Relaxed point defects in Zn2Al3InSe8 (P1)

Each is one defect in a periodic cell, named by the atoms that it adds and removes. Nearby atoms may have rearranged, and its site needn't be the most stable one. Unless it was free, the lattice is the bulk crystal's, which may come from another functional.

In in place of one Zn atom (Al12In5Se32Zn7, charge -2, atomic moments summing to 0.6 μB), relaxed in r2SCAN+rVV10:
56
Lattice="7.8372 -6.7902 6.4448 -7.8431 -6.7969 -6.4447 7.8521 -6.7901 -6.4629" pbc="T T T"
Se -1.902 -11.445 -10.557
Se 1.991 -11.286 -10.486
Se 3.958 -12.506 -7.305
Se -0.008 -12.041 -7.299
Se 2.283 -8.89 -7.307
Se 5.664 -15.828 -7.223
Se -2.239 -8.963 -7.199
Se 5.783 -9.026 -7.121
Al 5.886 -18.103 -6.541
Al 5.859 -11.264 -6.467
In 0.021 -7.968 -6.469
Al -2.019 -11.208 -6.449
Zn 2.064 -11.161 -6.443
In 8.049 -7.875 -6.036
Se 3.945 -14.668 -4.229
Se -1.994 -11.419 -4.052
Se 5.931 -11.441 -4.05
Se 9.669 -11.231 -4.059
Se -4.077 -7.93 -4.123
Se 3.914 -7.902 -4.114
Se -1.807 -5.101 -4.131
Se 1.951 -11.345 -3.997
Se 1.921 -4.608 -4.017
Se 7.798 -14.706 -3.865
Se 0.035 -7.967 -3.862
Al 3.927 -12.474 -3.262
Al 11.636 -12.326 -3.278
Al -3.929 -5.695 -3.258
Al 3.941 -5.641 -3.263
Zn 5.791 -15.942 -3.206
Al 9.809 -15.805 -3.233
Zn -2.062 -9.117 -3.205
Al 2.028 -9.093 -3.208
Al 9.796 -9.069 -3.057
Se 7.773 -7.83 -3.119
Zn 5.749 -9.206 -3.012
Se 7.825 -12.358 -1.016
Se -0.047 -12.293 -1.022
Se 2.256 -2.237 -1.029
Se 3.879 -12.613 -0.869
Se 11.827 -12.561 -0.89
Se 4.004 -5.73 -0.857
Se -0.037 -5.525 -0.917
Se 2.224 -8.966 -0.835
Se 10.231 -9.099 -0.725
Se 5.52 -9.222 -0.55
In 7.874 -7.907 -0.359
Zn 1.934 -11.267 -0.078
Zn 2.009 -4.417 -0.09
Al 5.819 -11.486 -0.029
Zn 9.843 -11.358 -0.019
In 0.016 -7.943 -0.008
Se 3.596 -7.663 2.152
Se 8.032 -7.799 2.335
In 5.813 -9.185 3.093
Al 9.883 -9.075 3.096

In in place of one Al atom (Al11In5Se32Zn8, charge -2), relaxed in r2SCAN+rVV10:
56
Lattice="7.8372 -6.7902 6.4448 -7.8431 -6.7969 -6.4447 7.8521 -6.7901 -6.4629" pbc="T T T"
Se 1.872 -11.519 -10.475
Se -1.913 -11.414 -10.507
Se -0.035 -12.272 -7.393
Se 3.925 -12.62 -7.301
Se 5.602 -15.801 -7.211
Se -2.347 -9.072 -7.214
Se 5.418 -9.102 -7.193
Se 2.398 -8.983 -7.083
In -0.004 -8.023 -6.573
Al 5.861 -18.049 -6.473
Al -2.026 -11.298 -6.496
Al 5.776 -11.316 -6.499
In 7.799 -14.69 -6.413
Zn 2.005 -11.28 -6.439
Se 3.835 -14.646 -4.172
Se -1.868 -11.404 -4.083
Se 5.906 -11.439 -4.091
Se -3.939 -7.928 -4.133
Se 3.896 -7.889 -4.102
Se -1.955 -4.634 -4.072
Se 9.794 -11.363 -4.004
Se 1.904 -11.326 -3.959
Se 7.886 -7.938 -4.043
Se 1.942 -4.547 -4.001
Se 0.035 -7.855 -3.851
Se 7.742 -14.592 -3.788
Al 9.807 -9.063 -3.259
Al -3.937 -5.699 -3.251
Zn 5.752 -15.91 -3.203
In 9.892 -15.888 -3.17
Al 3.903 -12.415 -3.246
Zn -1.946 -9.103 -3.188
Zn 5.921 -9.11 -3.233
Al 1.974 -9.038 -3.173
Al 3.93 -5.646 -3.242
Se 11.809 -12.487 -0.853
Se -0.054 -12.173 -0.948
Se 7.817 -12.247 -0.921
Se 10.029 -8.954 -0.888
Se -0.057 -5.474 -0.929
Se 3.945 -12.504 -0.843
Se 5.649 -9.039 -0.797
Se 2.181 -8.938 -0.779
Se 3.975 -5.835 -0.839
Se 2.481 -2.281 -0.805
In 0.021 -1.252 -0.381
Al 5.855 -11.275 -0.045
Zn 1.97 -11.248 -0.014
Zn 9.832 -11.216 -0.035
Zn 2.036 -4.516 -0.016
In 7.844 -7.901 0.138
Se 4.022 -7.789 2.234
Se 7.874 -7.937 2.839
Al 3.971 -5.589 3.204
Zn 5.791 -9.158 3.316
Al 9.904 -9.11 3.318

Al in place of one Zn atom (Al31In10Se80Zn19, charge +1), relaxed in r2SCAN+rVV10:
140
Lattice="-15.6951 -0.0067 0.0182 7.8298 -6.7903 12.8986 7.846 13.5905 6.4447" pbc="T T T"
Se -11.805 -1.103 2.328
Se -3.962 -1.083 2.324
Se -9.743 2.162 2.418
Se -1.9 2.158 2.404
Se 1.941 2.271 2.403
Se -5.929 2.247 2.47
Se -7.823 -1.08 2.623
Se 0.022 -1.08 2.616
Al -11.738 1.125 3.217
Al -3.93 1.157 3.219
Al 2.007 4.574 3.237
Zn -9.85 4.478 3.269
Al -5.844 4.519 3.251
Zn -2.027 4.466 3.258
Se -7.886 1.27 5.517
Se -0.035 1.273 5.504
Se -7.882 8.068 5.52
Se -0.032 8.071 5.509
Se -5.658 -2.19 5.647
Se 2.19 -2.188 5.634
Se -3.902 1.051 5.627
Se 3.94 1.062 5.596
Se -5.659 4.602 5.638
Se 2.185 4.594 5.613
Se -3.895 7.845 5.62
Se 3.951 7.855 5.612
Se -5.635 11.387 5.633
Se 2.2 11.398 5.628
Se -10.047 -2.274 5.71
Se -2.202 -2.267 5.706
Se -10.047 4.527 5.715
Se -2.197 4.526 5.706
Se -2.186 11.319 5.694
Se 5.655 11.331 5.685
Al -9.849 2.272 6.447
Al -2.003 2.271 6.44
Al -2 9.063 6.443
Al 5.849 9.068 6.435
In -7.861 -1.139 6.468
In -0.011 -1.14 6.464
Zn -5.861 2.314 6.458
Zn 1.983 2.312 6.454
In -7.854 5.656 6.481
In -0.01 5.662 6.471
Zn -5.852 9.094 6.462
Zn 1.991 9.11 6.454
In -7.836 12.37 6.495
In 0.004 12.433 6.475
Se -3.969 -1.09 8.793
Se 3.873 -1.077 8.763
Se -1.916 2.15 8.847
Se 5.929 2.157 8.835
Se -3.967 5.709 8.776
Se 3.877 5.714 8.767
Se -1.909 8.941 8.85
Se 5.939 8.955 8.842
Se -9.764 -4.641 8.862
Se -5.967 -4.55 8.914
Se -1.931 -4.643 8.858
Se 1.904 -4.541 8.921
Se -5.941 2.252 8.925
Se 1.907 2.257 8.915
Se -5.939 9.038 8.928
Se 1.91 9.048 8.921
Se -7.833 -1.082 9.078
Se 0.012 -1.077 9.061
Se 0.017 5.711 9.065
Se 7.861 5.72 9.057
Al -5.859 -2.278 9.661
Zn -2.005 -2.332 9.696
Al 1.991 -2.268 9.692
Zn 5.824 -2.323 9.669
Al -3.939 1.172 9.667
Al 3.91 1.169 9.657
Al -5.854 4.526 9.703
Zn -2.015 4.462 9.694
Al 1.996 4.527 9.701
Zn 5.832 4.468 9.681
Al -3.931 7.953 9.67
Al 3.916 7.96 9.656
Zn -1.992 11.241 9.701
Al -5.85 11.302 9.714
Al 2 11.317 9.699
Zn 5.829 11.257 9.695
Se 7.809 1.283 11.948
Se -7.861 -5.525 12.016
Se -0.062 -5.533 11.962
Se -0.047 1.272 11.961
Se -0.047 8.057 11.96
Se 7.806 8.073 11.96
Se -3.951 -5.699 12.085
Se 3.957 -5.74 12.068
Se 5.633 -2.26 12.131
Se -5.708 -2.227 12.103
Se 2.173 -2.197 12.082
Se -3.914 1.048 12.077
Se 3.94 1.05 12.067
Se 5.644 4.529 12.138
Se -5.664 4.605 12.093
Se 2.182 4.606 12.092
Se -3.906 7.844 12.081
Se 3.942 7.843 12.07
Se -2.205 -2.268 12.153
Se -2.212 4.518 12.15
Al -5.877 -4.474 12.893
Al -1.981 -4.497 12.921
Zn 1.977 -4.483 12.903
Al 5.813 -4.49 12.911
In -0.011 -1.127 12.927
In 7.774 -1.091 12.937
Al -2.012 2.269 12.896
Zn 1.982 2.313 12.899
Al 5.83 2.281 12.882
Zn 9.835 2.33 12.899
In -0.024 5.648 12.916
In 7.832 5.659 12.906
Al -2.008 9.061 12.893
Zn 1.979 9.103 12.876
Al 5.839 9.067 12.882
Zn 9.832 9.111 12.896
Se -3.972 -1.071 15.223
Se 3.868 -1.078 15.219
Se 3.879 5.705 15.237
Se 11.72 5.717 15.21
Se -1.915 2.154 15.304
Se 5.93 2.154 15.288
Se 1.897 2.247 15.366
Se 9.745 2.257 15.362
Se 0.006 -1.079 15.521
Se 7.839 -1.071 15.52
Se 0.009 5.712 15.52
Se 7.86 5.722 15.505
Al 3.906 1.169 16.109
Al 11.755 1.188 16.103
Zn -2.023 4.463 16.141
Al 1.981 4.513 16.14
Zn 5.849 4.458 16.14
Al 9.834 4.53 16.137
Al 3.886 7.957 16.063
Al 11.755 7.962 16.095

Zn in place of one In atom (Al30In9Se80Zn21, charge -1), relaxed in r2SCAN+rVV10:
140
Lattice="-15.6951 -0.0067 0.0182 7.8298 -6.7903 12.8986 7.846 13.5905 6.4447" pbc="T T T"
Se -11.813 -1.092 2.34
Se -3.964 -1.089 2.328
Se -9.755 2.148 2.407
Se -1.909 2.148 2.39
Se -5.932 2.249 2.474
Se 1.92 2.25 2.451
Se -7.83 -1.095 2.614
Se 0.017 -1.091 2.62
Al -11.784 1.166 3.217
Al -3.92 1.169 3.206
Zn -1.936 4.479 3.202
Al 1.953 4.539 3.2
Zn -9.865 4.459 3.254
Al -5.837 4.523 3.253
Se -7.885 1.26 5.525
Se -0.038 1.265 5.519
Se -7.883 8.049 5.535
Se -0.035 8.064 5.509
Se -5.663 -2.2 5.635
Se 2.181 -2.199 5.638
Se -3.9 1.05 5.619
Se 3.946 1.051 5.611
Se -5.657 4.595 5.647
Se 2.183 4.594 5.603
Se -3.902 7.844 5.627
Se 3.95 7.846 5.617
Se -5.667 11.39 5.647
Se 2.189 11.395 5.632
Se -10.043 -2.283 5.701
Se -2.193 -2.284 5.706
Se -10.047 4.51 5.714
Se -2.192 4.515 5.672
Se -2.194 11.312 5.699
Se 5.659 11.313 5.694
Al -2.006 2.273 6.437
Zn 1.991 2.317 6.445
In -0.008 5.642 6.437
Al -1.999 9.057 6.439
Zn 1.989 9.104 6.449
Al 5.845 9.062 6.436
In -7.858 -1.152 6.496
In -0.013 -1.14 6.481
Al -9.85 2.257 6.457
Zn -5.859 2.305 6.465
In -7.858 5.634 6.482
Zn -5.858 9.102 6.463
In -7.859 12.47 6.481
In -0.009 12.451 6.461
Se -3.984 -1.088 8.788
Se 3.89 -1.089 8.784
Se -1.917 2.149 8.847
Se 5.941 2.146 8.845
Se -3.973 5.698 8.788
Se 3.888 5.701 8.779
Se 5.932 8.946 8.846
Se -9.766 -4.631 8.871
Se -1.915 -4.641 8.863
Se -5.941 -4.532 8.937
Se 1.904 -4.542 8.931
Se -5.944 2.239 8.93
Se 1.915 2.247 8.915
Se -1.915 8.939 8.85
Se -5.933 9.039 8.934
Se 1.916 9.041 8.919
Se 0.017 5.697 9.045
Se -7.835 -1.08 9.067
Se 0.012 -1.092 9.076
Se 7.863 5.699 9.063
Zn -2.034 -2.327 9.706
Al 2.004 -2.268 9.706
Al -3.937 1.153 9.674
Al 3.918 1.156 9.668
Zn 5.839 4.444 9.71
Al -5.856 4.502 9.722
Zn -2.011 4.453 9.694
Al 1.994 4.516 9.693
Al -3.932 7.945 9.673
Al 3.916 7.948 9.665
Zn -2.014 11.247 9.696
Al -5.851 11.312 9.711
Al 1.997 11.314 9.696
Zn 5.833 11.255 9.694
Al -5.872 -2.261 9.77
Zn 5.853 -2.319 9.77
Se -7.893 -5.521 11.978
Se -0.05 -5.515 11.974
Se 7.795 1.116 12.004
Se -0.046 1.268 11.979
Se -0.043 8.066 11.98
Se 7.806 8.052 11.977
Se -3.924 -5.727 12.083
Se 3.952 -5.723 12.076
Se 2.191 -2.183 12.094
Se -5.772 -2.135 12.124
Se -3.908 1.052 12.079
Se 3.933 1.053 12.072
Se -5.674 4.556 12.109
Se 2.179 4.604 12.082
Se -3.905 7.84 12.084
Se 3.942 7.843 12.075
Se -2.222 -2.264 12.16
Se 5.744 -2.219 12.186
Se -2.201 4.52 12.15
Se 5.652 4.475 12.162
Al -2.024 -4.518 12.897
Zn 1.987 -4.475 12.903
Al 5.85 -4.46 12.875
Zn -5.878 -4.407 12.891
In -0.021 -1.153 12.917
Zn 7.828 -1.178 12.919
Al 5.895 2.199 12.876
Zn 9.749 2.245 12.869
Al -2.018 2.265 12.897
Zn 1.987 2.312 12.903
In 7.827 5.627 12.913
In -0.017 5.65 12.924
Al -2.01 9.065 12.914
Zn 1.985 9.11 12.92
Al 5.841 9.055 12.902
Zn 9.832 9.104 12.908
Se -3.977 -1.087 15.238
Se 3.874 -1.085 15.233
Se 3.868 5.718 15.233
Se 11.719 5.721 15.224
Se -1.927 2.153 15.307
Se 5.929 2.151 15.302
Se 7.859 -1.089 15.385
Se 1.904 2.252 15.374
Se 9.745 2.253 15.361
Se 0.004 -1.093 15.519
Se 0.007 5.708 15.521
Se 7.854 5.705 15.512
Al 3.913 1.16 16.108
Al 11.743 1.162 16.098
Zn 5.82 4.451 16.137
Al 9.837 4.516 16.138
Al 3.9 7.967 16.123
Al 11.762 7.969 16.117
Zn -2.025 4.46 16.153
Al 1.987 4.521 16.156

Zn in place of one Al atom (Al29In10Se80Zn21, charge -1), relaxed in r2SCAN+rVV10:
140
Lattice="-15.6951 -0.0067 0.0182 7.8298 -6.7903 12.8986 7.846 13.5905 6.4447" pbc="T T T"
Se -11.812 -1.139 2.303
Se -3.963 -1.086 2.333
Se -1.902 2.145 2.401
Se -9.708 2.155 2.395
Se -5.938 2.243 2.476
Se 1.87 2.26 2.468
Se -7.843 -1.106 2.629
Se 0.034 -1.102 2.617
Zn -11.773 1.154 3.235
Al -3.929 1.167 3.211
Zn -9.847 4.417 3.223
Zn -1.991 4.458 3.24
Al 1.988 4.49 3.217
Al -5.853 4.517 3.252
Se -7.893 1.274 5.534
Se -0.023 1.28 5.524
Se -7.885 8.053 5.528
Se -0.034 8.058 5.518
Se -5.67 -2.196 5.64
Se 2.188 -2.203 5.625
Se -3.899 1.051 5.623
Se -5.663 4.598 5.642
Se 2.186 4.6 5.617
Se -3.9 7.846 5.625
Se 3.95 7.852 5.618
Se -5.655 11.389 5.641
Se 2.182 11.398 5.639
Se -10.05 -2.286 5.706
Se -2.193 -2.273 5.698
Se 3.95 1.014 5.674
Se -10.049 4.504 5.695
Se -2.197 4.514 5.699
Se -2.192 11.31 5.698
Se 5.663 11.321 5.695
Al -1.993 2.26 6.44
Zn 2.052 2.302 6.449
Al -1.998 9.059 6.447
Al 5.849 9.067 6.433
In -7.875 -1.137 6.465
In 0.003 -1.134 6.451
Al -9.894 2.246 6.458
Zn -5.865 2.305 6.457
In -7.878 5.63 6.467
In 0 5.636 6.459
Zn -5.861 9.102 6.469
Zn 1.989 9.106 6.452
In -7.844 12.455 6.49
In -0.017 12.461 6.482
Se -1.922 -4.64 8.849
Se -3.974 -1.087 8.78
Se 3.876 -1.093 8.781
Se -3.967 5.692 8.78
Se 3.877 5.709 8.773
Se 5.932 8.945 8.842
Se -9.768 -4.65 8.859
Se -5.937 -4.544 8.928
Se 1.912 -4.543 8.918
Se -1.916 2.145 8.853
Se -5.938 2.244 8.929
Se 5.937 2.161 8.859
Se 1.908 2.255 8.929
Se -1.907 8.917 8.851
Se -5.949 9.008 8.933
Se 1.912 9.043 8.921
Se -7.843 -1.093 9.067
Se 0.016 -1.09 9.054
Se 0.016 5.703 9.063
Se 7.861 5.707 9.053
Al -5.864 -2.272 9.708
Zn -2.014 -2.331 9.697
Al 1.99 -2.272 9.706
Zn 5.828 -2.337 9.696
Al -3.936 1.157 9.67
Al 3.914 1.165 9.654
Al -5.857 4.515 9.705
Zn -2.011 4.453 9.697
Al 1.993 4.518 9.7
Zn 5.831 4.462 9.692
Al -3.935 7.943 9.662
Al 3.913 7.955 9.658
Zn -2.07 11.246 9.675
Al -5.806 11.3 9.683
Al 1.989 11.318 9.696
Zn 5.847 11.258 9.686
Se -7.888 -5.526 11.973
Se -0.052 -5.526 11.955
Se -0.046 1.264 11.973
Se 7.803 1.268 11.965
Se -0.041 8.061 11.972
Se 7.802 8.064 11.964
Se -3.912 -5.723 12.092
Se 3.938 -5.743 12.073
Se -2.203 -2.268 12.141
Se -5.673 -2.189 12.089
Se 2.174 -2.196 12.095
Se -3.909 1.048 12.081
Se 3.938 1.05 12.071
Se 5.641 4.523 12.15
Se -5.67 4.595 12.095
Se 2.181 4.604 12.09
Se -3.905 7.836 12.077
Se 3.942 7.847 12.068
Se 5.644 -2.277 12.152
Se -2.203 4.514 12.154
Al -2.005 -4.514 12.938
Zn 1.967 -4.491 12.905
Al 5.844 -4.532 12.891
In -0.027 -1.149 12.935
In 7.831 -1.145 12.927
Al -2.01 2.262 12.9
Zn 1.98 2.311 12.902
Al 5.835 2.268 12.885
Zn 9.827 2.313 12.9
In -0.018 5.651 12.922
In 7.828 5.653 12.913
Al -2.011 9.063 12.894
Zn 1.985 9.108 12.908
Al 5.837 9.068 12.889
Zn 9.833 9.112 12.893
Zn -5.871 -4.467 12.975
Se -3.982 -1.087 15.236
Se 3.871 -1.086 15.232
Se 3.868 5.72 15.234
Se 11.717 5.711 15.221
Se -1.928 2.152 15.308
Se 5.92 2.158 15.293
Se 1.901 2.252 15.369
Se 9.749 2.257 15.368
Se 0.012 -1.065 15.527
Se 7.848 -1.049 15.517
Se 0.007 5.703 15.517
Se 7.854 5.707 15.508
Al 11.749 1.15 16.104
Al 3.903 1.162 16.114
Zn 5.82 4.464 16.146
Al 3.909 7.965 16.141
Al 11.756 7.958 16.11
Zn -2.023 4.457 16.157
Al 1.988 4.521 16.157
Al 9.832 4.524 16.151

One Zn vacancy (Al30In10Se80Zn19, charge -2), relaxed in r2SCAN+rVV10:
139
Lattice="-15.6951 -0.0067 0.0182 7.8298 -6.7903 12.8986 7.846 13.5905 6.4447" pbc="T T T"
Se -11.825 -1.086 2.342
Se -3.959 -1.086 2.34
Se -1.895 2.142 2.406
Se -9.736 2.166 2.417
Se -5.911 2.257 2.481
Se 1.927 2.274 2.485
Se -7.82 -1.081 2.644
Se 0.02 -1.099 2.62
Se -7.869 5.612 2.697
Al -11.704 1.214 3.187
Al -3.93 1.173 3.216
Al -5.879 4.565 3.246
Al 2.08 4.582 3.205
Zn -2.003 4.455 3.253
Se -7.891 1.285 5.538
Se -0.03 1.278 5.524
Se -7.883 8.04 5.541
Se -0.038 8.061 5.535
Se -5.67 -2.201 5.647
Se 2.183 -2.196 5.64
Se -3.894 1.048 5.63
Se 3.961 1.044 5.603
Se -10.051 4.493 5.608
Se 2.206 4.616 5.626
Se -3.895 7.86 5.63
Se 3.934 7.86 5.612
Se 2.175 11.409 5.647
Se -10.032 -2.277 5.717
Se -2.19 -2.275 5.699
Se -2.2 4.517 5.713
Se -5.653 4.618 5.652
Se -2.185 11.323 5.711
Se 5.657 11.312 5.697
Se -5.658 11.386 5.652
Al -9.877 2.344 6.436
Zn -5.863 2.332 6.44
Al -2.002 2.267 6.448
Zn 2.03 2.322 6.422
In -7.94 5.566 6.417
Al 5.848 9.044 6.419
Zn 1.998 9.112 6.45
In -7.857 -1.101 6.484
In -0.007 -1.13 6.478
In 0.009 5.628 6.452
Zn -5.878 9.089 6.464
Al -1.997 9.071 6.45
In -7.855 12.443 6.482
In -0.011 12.493 6.495
Se -1.927 -4.632 8.847
Se -3.958 -1.088 8.799
Se 3.87 -1.08 8.79
Se 5.94 2.136 8.848
Se -3.959 5.71 8.8
Se 3.884 5.702 8.78
Se 5.932 8.943 8.84
Se -9.769 -4.635 8.87
Se -5.934 -4.545 8.928
Se 1.912 -4.529 8.922
Se -1.911 2.15 8.858
Se -5.925 2.252 8.921
Se 1.917 2.255 8.907
Se -5.939 9.04 8.94
Se -1.916 8.962 8.862
Se 1.917 9.043 8.925
Se 7.872 5.709 9.036
Se -7.831 -1.093 9.086
Se 0.013 -1.083 9.069
Se 0.018 5.705 9.061
Al -5.851 -2.274 9.718
Al 1.985 -2.262 9.73
Zn 5.829 -2.318 9.707
Al -3.933 1.163 9.682
Al 3.921 1.175 9.663
Zn 5.858 4.447 9.67
Al -5.865 4.523 9.701
Zn -2.006 4.457 9.707
Al 1.997 4.52 9.7
Al 3.918 7.946 9.657
Al -3.933 7.96 9.672
Zn 5.836 11.246 9.688
Al -5.834 11.316 9.709
Zn -2.026 11.284 9.698
Al 1.998 11.314 9.701
Zn -2.002 -2.337 9.754
Se -7.886 -5.522 11.994
Se -0.05 -5.511 11.969
Se -0.056 1.228 11.987
Se 7.801 1.264 11.976
Se -0.043 8.052 11.979
Se 7.806 8.064 11.959
Se -3.92 -5.742 12.079
Se 3.945 -5.732 12.082
Se -5.657 -2.191 12.097
Se 2.168 -2.185 12.099
Se -3.914 1.05 12.085
Se 3.931 1.055 12.076
Se 5.65 4.516 12.139
Se -5.666 4.593 12.094
Se 2.176 4.588 12.094
Se -3.899 7.849 12.085
Se 3.944 7.852 12.071
Se -2.176 -2.291 12.172
Se 5.658 -2.261 12.159
Se -2.2 4.503 12.162
Zn 1.971 -4.471 12.921
Al 5.842 -4.514 12.9
Al -2.003 2.244 12.919
Zn 1.952 2.291 12.912
Al 5.834 2.266 12.892
Zn 9.827 2.312 12.917
In -0.02 5.636 12.93
In 7.832 5.647 12.907
Al -2.001 9.068 12.906
Zn 1.981 9.107 12.909
Al 5.844 9.066 12.891
Zn 9.829 9.112 12.901
Zn -5.854 -4.474 12.951
Al -2.02 -4.54 12.994
In 7.853 -1.143 12.955
In -0.022 -1.163 13.083
Se -3.974 -1.059 15.209
Se 3.897 -1.086 15.238
Se 3.865 5.717 15.233
Se 11.712 5.734 15.23
Se -1.959 2.153 15.318
Se 5.916 2.175 15.302
Se 1.891 2.244 15.383
Se 9.723 2.302 15.376
Se 7.84 -1.097 15.537
Se 0.005 5.696 15.526
Se 7.845 5.741 15.503
Al 11.702 1.103 16.074
Al 3.901 1.152 16.112
Al 3.91 7.961 16.135
Al 11.754 7.973 16.122
Zn -2.038 4.445 16.154
Al 1.989 4.51 16.161
Zn 5.826 4.479 16.153
Al 9.82 4.549 16.156
